Relaxed surfaces of PtCd4 (Im-3m)

Miller indices refer to the conventional cell with roughly a = 6.1 Å. A slab's termination, or an adsorbate's site, needn't be the most stable one. Unless it was free, the lattice is the bulk crystal's, which may come from another functional.

A (110) slab (32 Cd and 8 Pt atoms), relaxed in r2SCAN:
40
Lattice="6.2271 0 0 0 8.8064 0 0 0 31.9929" pbc="T T F"
Cd 1.373 0 7.26
Cd 4.854 0 7.26
Pt 3.114 0 9.303
Cd 1.587 2.277 9.34
Cd 4.64 2.277 9.34
Cd 1.587 6.529 9.34
Cd 4.64 6.529 9.34
Pt 0 4.403 9.567
Cd 1.562 0 11.531
Cd 4.665 0 11.531
Cd 1.623 4.403 11.623
Cd 4.604 4.403 11.623
Pt 0 0 13.738
Cd 1.555 2.199 13.788
Cd 4.672 2.199 13.788
Cd 1.555 6.608 13.788
Cd 4.672 6.608 13.788
Pt 3.114 4.403 13.859
Cd 1.544 0 15.956
Cd 4.683 0 15.956
Cd 1.544 4.403 16.036
Cd 4.683 4.403 16.036
Pt 3.114 0 18.134
Cd 1.555 2.204 18.205
Cd 4.672 2.204 18.205
Cd 1.555 6.602 18.205
Cd 4.672 6.602 18.205
Pt 0 4.403 18.255
Cd 1.623 0 20.37
Cd 4.604 0 20.37
Cd 1.562 4.403 20.462
Cd 4.665 4.403 20.462
Pt 0 0 22.426
Cd 1.587 2.126 22.653
Cd 4.64 2.126 22.653
Pt 3.114 4.403 22.69
Cd 1.587 6.68 22.653
Cd 4.64 6.68 22.653
Cd 1.373 4.403 24.733
Cd 4.854 4.403 24.733

A (110) slab (16 Cd and 4 Pt atoms), relaxed in r2SCAN with the first 10 atoms held:
20
Lattice="5.3928 0 0 -1.7976 5.0844 0 0 0 29.7913" pbc="T T F"
Cd 0.899 1.271 11.593
Cd 2.696 3.813 11.593
Pt 0 0 13.795
Cd 2.696 0 13.795
Cd -0.899 2.542 13.795
Cd 0.899 1.271 15.996
Cd 2.696 3.813 15.996
Cd 2.696 0 18.198
Cd -0.899 2.542 18.198
Pt 1.798 2.542 18.198
Cd 0.798 1.128 7.295
Cd 2.798 3.956 7.295
Cd 2.696 0 9.441
Cd -0.899 2.542 9.441
Pt 1.798 2.542 9.373
Cd 0.931 1.317 20.422
Cd 2.664 3.767 20.422
Pt 0 0 22.493
Cd 2.696 0 22.66
Cd -0.899 2.542 22.66

A (211) slab (48 Cd and 12 Pt atoms), relaxed in r2SCAN with the first 20 atoms held:
60
Lattice="8.8064 0 0 0 10.7856 0 0 0 28.3621" pbc="T T F"
Cd 2.202 4.494 12.274
Cd 6.605 4.494 12.274
Cd 2.202 9.887 12.274
Cd 6.605 9.887 12.274
Cd 0 0.899 13.545
Cd 4.403 0.899 13.545
Pt 0 3.595 13.545
Cd 0 6.292 13.545
Cd 4.403 6.292 13.545
Pt 0 8.988 13.545
Cd 2.202 2.696 14.817
Cd 6.605 2.696 14.817
Cd 2.202 8.089 14.817
Cd 6.605 8.089 14.817
Pt 4.403 1.798 16.088
Cd 0 4.494 16.088
Cd 4.403 4.494 16.088
Pt 4.403 7.19 16.088
Cd 0 9.887 16.088
Cd 4.403 9.887 16.088
Cd 2.296 2.688 7.372
Cd 6.507 2.695 7.385
Cd 2.299 8.088 7.385
Cd 6.51 8.081 7.372
Cd 0 4.557 8.227
Cd 0 9.95 8.227
Pt 0.001 1.839 8.497
Cd 4.396 4.325 8.45
Pt 8.805 7.232 8.497
Cd 4.41 9.718 8.45
Cd 2.169 0.788 9.709
Cd 6.64 0.791 9.713
Cd 2.166 6.184 9.713
Cd 6.638 6.181 9.709
Cd -0.001 2.745 10.997
Cd 4.403 2.66 11.036
Pt 4.402 5.368 10.985
Cd 0.001 8.138 10.997
Cd 4.404 8.053 11.036
Pt 4.405 10.761 10.985
Cd 6.573 0.898 17.275
Cd 2.234 6.29 17.275
Cd 2.145 0.769 17.419
Cd 6.661 6.161 17.419
Cd 4.241 2.622 18.568
Cd 0.213 2.78 18.601
Cd 4.566 8.015 18.568
Cd 8.594 8.172 18.601
Pt 8.595 0.096 18.713
Pt 0.211 5.489 18.713
Cd 2.313 4.267 20.125
Cd 6.493 9.66 20.125
Cd 6.945 1.769 20.39
Cd 7.11 4.8 20.403
Cd 1.862 7.162 20.39
Cd 1.696 10.193 20.403
Pt 4.826 3.498 20.931
Pt 3.981 8.891 20.931
Cd 4.166 0.843 21.14
Cd 4.641 6.235 21.14

A (411) slab (28 Cd and 7 Pt atoms), relaxed in r2SCAN with the first 12 atoms held:
35
Lattice="8.8064 0 0 -4.4032 9.3406 0 0 0 24.6542" pbc="T T F"
Cd 0 5.708 10.859
Cd 4.403 5.708 10.859
Pt 0 3.114 11.593
Cd -2.202 7.784 11.593
Cd 2.202 7.784 11.593
Cd 0 0.519 12.327
Cd 4.403 0.519 12.327
Cd 2.202 2.595 13.061
Cd 6.605 2.595 13.061
Pt 4.403 7.265 13.061
Cd 0 4.67 13.795
Cd 4.403 4.67 13.795
Cd 0.015 6.739 7.826
Cd -2.762 6.205 8.1
Cd 2.797 6.215 8.074
Cd -2.126 9.123 8.63
Cd 2.13 9.106 8.631
Pt 4.407 4.174 8.759
Cd 4.411 1.609 9.334
Cd 0.002 1.45 9.394
Pt 4.41 8.081 9.582
Cd 2.058 3.53 9.854
Cd 6.755 3.528 9.85
Pt -0.002 8.324 10.123
Pt 4.403 2.067 14.521
Cd -2.297 6.922 14.702
Cd 2.301 6.926 14.708
Cd 4.404 9.091 15.22
Cd 0.004 8.857 15.373
Cd 2.077 1.586 15.95
Pt 0.001 6.249 15.865
Cd 6.731 1.59 15.95
Cd 4.403 3.512 16.882
Cd -1.747 4.521 16.855
Cd 1.748 4.523 16.863

A (321) slab (28 Cd and 7 Pt atoms), relaxed in r2SCAN with the first 15 atoms held:
35
Lattice="5.3928 0 0 -1.7976 13.4521 0 0 0 26.862" pbc="T T F"
Pt 0 2.883 11.351
Cd 2.696 2.883 11.351
Cd -0.899 9.609 11.351
Cd 0.899 0.48 12.183
Cd 2.696 7.206 12.183
Cd 0.899 4.804 13.015
Pt 0 11.53 13.015
Cd 2.696 11.53 13.015
Cd 4.494 2.402 13.847
Cd 0.899 9.128 13.847
Cd 2.696 0 14.679
Cd -0.899 6.726 14.679
Pt 1.798 6.726 14.679
Cd 2.696 4.324 15.511
Cd -0.899 11.05 15.511
Cd 2.547 1.473 7.596
Cd -0.851 12.294 7.954
Pt 1.852 12.509 8.148
Cd 2.628 10.004 8.761
Cd 1.102 3.517 8.877
Cd 4.741 0.989 9.591
Cd 0.874 7.542 9.554
Pt 3.564 7.703 9.76
Cd 4.39 5.225 10.32
Cd 0.875 11.976 10.527
Cd 0.868 1.865 16.304
Pt 3.568 1.933 16.369
Cd 2.768 8.484 16.514
Cd 0.762 6.152 17.156
Cd 2.498 12.929 17.229
Cd 4.617 3.948 17.861
Pt 3.552 10.603 17.916
Cd 0.854 10.295 18.04
Cd 2.586 1.446 18.856
Cd -0.745 12.61 19.341
